Relaxed point defects in AgRhS2 (P21/m)

Each is one defect in a periodic cell, named by the atoms that it adds and removes. Nearby atoms may have rearranged, and its site needn't be the most stable one. Unless it was free, the lattice is the bulk crystal's, which may come from another functional.

One S vacancy (Ag16Rh16S31), relaxed in r2SCAN:
63
Lattice="-4.0821 7.067 -7.1431 -4.0821 -7.067 -7.1431 -20.4177 0 -14.287" pbc="T T T"
Ag -27.058 0.883 -26.886
Rh -25.068 0.883 -25.042
S -23.017 0.883 -23.863
Ag -22.79 -2.539 -21.458
Ag -23.079 0.883 -21.476
Ag -22.79 4.306 -21.458
Ag -19.985 -1.028 -21.434
S -19.929 -4.393 -19.1
S -22.936 -2.669 -19.096
S -19.907 -0.891 -19.053
S -22.974 0.883 -19.096
S -16.829 0.883 -19.063
S -19.907 2.658 -19.053
S -22.936 4.436 -19.096
Rh -17.88 -4.416 -17.896
Rh -20.929 -2.656 -17.852
Rh -17.865 -0.876 -17.871
Rh -20.916 0.883 -17.87
Rh -14.79 0.883 -17.862
Rh -17.865 2.643 -17.871
Rh -20.929 4.422 -17.852
S -15.841 -4.402 -16.672
S -18.871 -2.659 -16.676
S -15.811 -0.908 -16.683
S -12.727 0.883 -16.693
S -15.811 2.674 -16.683
S -18.871 4.426 -16.676
S -18.883 0.883 -16.613
Ag -15.903 -4.272 -14.291
Ag -12.707 -2.653 -14.329
Ag -15.8 -1.098 -14.32
Ag -9.895 -0.782 -14.314
Ag -12.588 0.883 -14.315
Ag -15.8 2.865 -14.32
Ag -12.707 4.419 -14.329
S -9.705 -4.424 -11.95
S -15.847 -0.907 -11.957
S -12.755 -2.645 -11.945
S -9.704 -0.842 -11.949
S -12.746 0.883 -11.938
S -9.704 2.609 -11.949
S -12.755 4.412 -11.945
Rh -7.645 -4.404 -10.76
Rh -10.713 -2.635 -10.754
Rh -13.798 -0.884 -10.753
Rh -10.713 4.401 -10.754
Rh -7.629 -0.829 -10.745
Rh -10.723 0.883 -10.707
Rh -7.629 2.596 -10.745
S -8.653 -2.617 -9.575
S -5.637 -0.84 -9.569
S -8.638 0.883 -9.554
S -5.637 2.607 -9.569
S -8.653 4.384 -9.575
S -5.631 -4.424 -9.534
S -11.759 -0.898 -9.529
Ag -5.813 -4.519 -7.17
Ag -5.705 -0.712 -7.184
Ag -8.49 0.883 -7.162
Ag -5.705 2.479 -7.184
S -5.623 -0.876 -4.807
Rh -3.563 -0.897 -3.617
S -1.549 -0.877 -2.391
